Relaxed structures: Ta4AlB10

The amount of Ti in Ta4AlB10 was varied, by putting it in place of one Ta atom (site 1 of 2) in cells of 60 and 15 atoms. In each cell the atoms and the lattice relaxed.

Ta4AlB10 (P6/mmm), relaxed in r2SCAN-L (VASP):
{"group": "P6/mmm", "cell": {"a": 3.045, "c": 16.937}, "sites": [["Al", "1a", 0, 0, 0], ["B", "2d", "1/3", "2/3", 0.5], ["B", "4h", "1/3", "2/3", 0.0954], ["B", "4h", "1/3", "2/3", 0.3006], ["Ta", "2e", 0, 0, 0.2025], ["Ta", "2e", 0, 0, 0.4014]]}

Ta4AlB10 (P6/mmm), relaxed in HSE12s (our DFT code):
{"group": "P6/mmm", "cell": {"a": 3.044, "c": 16.731}, "sites": [["Al", "1a", 0, 0, 0], ["B", "2d", "1/3", "2/3", 0.5], ["B", "4h", "1/3", "2/3", 0.097], ["B", "4h", "1/3", "2/3", 0.3013], ["Ta", "2e", 0, 0, 0.2042], ["Ta", "2e", 0, 0, 0.4016]]}

Ti substituting for Ta (site 1 of 2) in Ta4AlB10 (P6/mmm), 6.25% Ti, relaxed in r2SCAN (our DFT code):
{"group": "P6mm", "cell": {"a": 6.101, "c": 16.746}, "sites": [["Al", "1a", 0, 0, 0.0023], ["Al", "3c", 0, 0.5, 0.0008], ["B", "2b", "1/3", "2/3", 0.0967], ["B", "2b", "1/3", "2/3", 0.3008], ["B", "2b", "1/3", "2/3", 0.4994], ["B", "2b", "1/3", "2/3", 0.6988], ["B", "2b", "1/3", "2/3", 0.9036], ["B", "6e", 0.1659, 0.3317, 0.2997], ["B", "6e", 0.1665, 0.333, 0.0982], ["B", "6e", 0.1665, 0.3331, 0.9041], ["B", "6e", 0.1667, 0.3333, 0.6988], ["B", "6e", 0.1667, 0.3333, 0.4993], ["Ta", "1a", 0, 0, 0.4004], ["Ta", "1a", 0, 0, 0.5982], ["Ta", "1a", 0, 0, 0.7968], ["Ta", "3c", 0, 0.5, 0.2034], ["Ta", "3c", 0, 0.5, 0.4008], ["Ta", "3c", 0, 0.5, 0.5981], ["Ta", "3c", 0, 0.5, 0.7965], ["Ti", "1a", 0, 0, 0.2045]]}

Ti substituting for Ta (site 1 of 2) in Ta4AlB10 (P6/mmm), 6.25% Ti, relaxed in PBEsol (our DFT code):
{"group": "P6mm", "cell": {"a": 6.095, "c": 16.642}, "sites": [["Al", "1a", 0, 0, 0.0024], ["Al", "3c", 0, 0.5, 0.0008], ["B", "2b", "1/3", "2/3", 0.0976], ["B", "2b", "1/3", "2/3", 0.3009], ["B", "2b", "1/3", "2/3", 0.4994], ["B", "2b", "1/3", "2/3", 0.6986], ["B", "2b", "1/3", "2/3", 0.9027], ["B", "6e", 0.1658, 0.3317, 0.2998], ["B", "6e", 0.1664, 0.3329, 0.0991], ["B", "6e", 0.1666, 0.3331, 0.9032], ["B", "6e", 0.1667, 0.3333, 0.4993], ["B", "6e", 0.1667, 0.3333, 0.6987], ["Ta", "1a", 0, 0, 0.4003], ["Ta", "1a", 0, 0, 0.5982], ["Ta", "1a", 0, 0, 0.7966], ["Ta", "3c", 0, 0.5, 0.2036], ["Ta", "3c", 0, 0.5, 0.4007], ["Ta", "3c", 0, 0.5, 0.5981], ["Ta", "3c", 0, 0.5, 0.7963], ["Ti", "1a", 0, 0, 0.2047]]}

Ti substituting for Ta (site 1 of 2) in Ta4AlB10 (P6/mmm), 6.25% Ti, relaxed in r2SCAN+SOC (our DFT code):
{"group": "P6mm", "cell": {"a": 6.099, "c": 16.742}, "sites": [["Al", "1a", 0, 0, 0.0024], ["Al", "3c", 0, 0.5, 0.0008], ["B", "2b", "1/3", "2/3", 0.0967], ["B", "2b", "1/3", "2/3", 0.3008], ["B", "2b", "1/3", "2/3", 0.4994], ["B", "2b", "1/3", "2/3", 0.6988], ["B", "2b", "1/3", "2/3", 0.9036], ["B", "6e", 0.1658, 0.3317, 0.2997], ["B", "6e", 0.1665, 0.333, 0.0982], ["B", "6e", 0.1665, 0.3331, 0.9041], ["B", "6e", 0.1667, 0.3333, 0.6988], ["B", "6e", 0.1667, 0.3334, 0.4993], ["Ta", "1a", 0, 0, 0.4002], ["Ta", "1a", 0, 0, 0.5983], ["Ta", "1a", 0, 0, 0.7967], ["Ta", "3c", 0, 0.5, 0.2035], ["Ta", "3c", 0, 0.5, 0.4006], ["Ta", "3c", 0, 0.5, 0.5983], ["Ta", "3c", 0, 0.5, 0.7964], ["Ti", "1a", 0, 0, 0.2046]]}

Ti substituting for Ta (site 1 of 2) in Ta4AlB10 (P6/mmm), 6.25% Ti, relaxed in HSE06 (our DFT code):
{"group": "P6mm", "cell": {"a": 6.093, "c": 16.708}, "sites": [["Al", "1a", 0, 0, 0.0023], ["Al", "3c", 0, 0.5, 0.0008], ["B", "2b", "1/3", "2/3", 0.0971], ["B", "2b", "1/3", "2/3", 0.3009], ["B", "2b", "1/3", "2/3", 0.4994], ["B", "2b", "1/3", "2/3", 0.6986], ["B", "2b", "1/3", "2/3", 0.9032], ["B", "6e", 0.1658, 0.3317, 0.2998], ["B", "6e", 0.1665, 0.3329, 0.0986], ["B", "6e", 0.1665, 0.3331, 0.9038], ["B", "6e", 0.1667, 0.3333, 0.4993], ["B", "6e", 0.1667, 0.3334, 0.6987], ["Ta", "1a", 0, 0, 0.4004], ["Ta", "1a", 0, 0, 0.598], ["Ta", "1a", 0, 0, 0.7968], ["Ta", "3c", 0, 0.5, 0.2035], ["Ta", "3c", 0, 0.5, 0.401], ["Ta", "3c", 0, 0.5, 0.5979], ["Ta", "3c", 0, 0.5, 0.7964], ["Ti", "1a", 0, 0, 0.2048]]}

Ti substituting for Ta (site 1 of 2) in Ta4AlB10 (P6/mmm), 25% Ti, relaxed in r2SCAN (our DFT code):
15
Lattice="3.0481 0 0 -1.5241 2.6398 0 0 0 16.5905" pbc="T T T"
Al 0 0 0.076
B 1.524 0.88 1.675
B 0 1.76 1.675
Ti 0 0 3.376
B 1.524 0.88 4.909
B 0 1.76 4.909
Ta 0 0 6.597
B 1.524 0.88 8.255
B 0 1.76 8.255
Ta 0 0 9.919
B 1.524 0.88 11.6
B 0 1.76 11.6
Ta 0 0 13.226
B 1.524 0.88 15.032
B 0 1.76 15.032

Ti substituting for Ta (site 1 of 2) in Ta4AlB10 (P6/mmm), 25% Ti, relaxed in PBEsol (our DFT code):
15
Lattice="3.0447 0 0 -1.5223 2.6368 0 0 0 16.476" pbc="T T T"
Al 0 0 0.08
B 1.522 0.879 1.683
B 0 1.758 1.683
Ti 0 0 3.354
B 1.522 0.879 4.873
B 0 1.758 4.873
Ta 0 0 6.55
B 1.522 0.879 8.195
B 0 1.758 8.195
Ta 0 0 9.847
B 1.522 0.879 11.517
B 0 1.758 11.517
Ta 0 0 13.134
B 1.522 0.879 14.916
B 0 1.758 14.916

Ti substituting for Ta (site 1 of 2) in Ta4AlB10 (P6/mmm), 25% Ti, relaxed in r2SCAN-L (VASP):
15
Lattice="3.0446 0 0 -1.5223 2.6367 0 0 0 16.6932" pbc="T T T"
Al 0 0 0.084
B 1.522 0.879 1.676
B 0 1.758 1.676
Ti 0 0 3.386
B 1.522 0.879 4.923
B 0 1.758 4.923
Ta 0 0 6.621
B 1.522 0.879 8.298
B 0 1.758 8.298
Ta 0 0 9.979
B 1.522 0.879 11.679
B 0 1.758 11.679
Ta 0 0 13.331
B 1.522 0.879 15.149
B 0 1.758 15.149

Ti substituting for Ta (site 1 of 2) in Ta4AlB10 (P6/mmm), 25% Ti, relaxed in r2SCAN+SOC (our DFT code):
15
Lattice="3.0473 0 0 -1.5236 2.639 0 0 0 16.5905" pbc="T T T"
Al 0 0 0.076
B 1.524 0.88 1.674
B 0 1.759 1.674
Ti 0 0 3.376
B 1.524 0.88 4.909
B 0 1.759 4.909
Ta 0 0 6.597
B 1.524 0.88 8.255
B 0 1.759 8.255
Ta 0 0 9.921
B 1.524 0.88 11.599
B 0 1.759 11.599
Ta 0 0 13.225
B 1.524 0.88 15.031
B 0 1.759 15.031

Ti substituting for Ta (site 1 of 2) in Ta4AlB10 (P6/mmm), 25% Ti, relaxed in HSE12s (our DFT code):
15
Lattice="3.0381 0 0 -1.519 2.6311 0 0 0 16.5221" pbc="T T T"
Al 0 0 0.075
B 1.519 0.877 1.681
B 0 1.754 1.681
Ti 0 0 3.36
B 1.519 0.877 4.878
B 0 1.754 4.878
Ta 0 0 6.562
B 1.519 0.877 8.216
B 0 1.754 8.216
Ta 0 0 9.878
B 1.519 0.877 11.551
B 0 1.754 11.551
Ta 0 0 13.178
B 1.519 0.877 14.973
B 0 1.754 14.973

Ti substituting for Ta (site 1 of 2) in Ta4AlB10 (P6/mmm), 25% Ti, relaxed in HSE06 (our DFT code):
15
Lattice="3.0426 0 0 -1.5213 2.635 0 0 0 16.5454" pbc="T T T"
Al 0 0 0.077
B 1.521 0.878 1.683
B 0 1.757 1.683
Ti 0 0 3.366
B 1.521 0.878 4.887
B 0 1.757 4.887
Ta 0 0 6.572
B 1.521 0.878 8.228
B 0 1.757 8.228
Ta 0 0 9.891
B 1.521 0.878 11.567
B 0 1.757 11.567
Ta 0 0 13.196
B 1.521 0.878 14.993
B 0 1.757 14.993
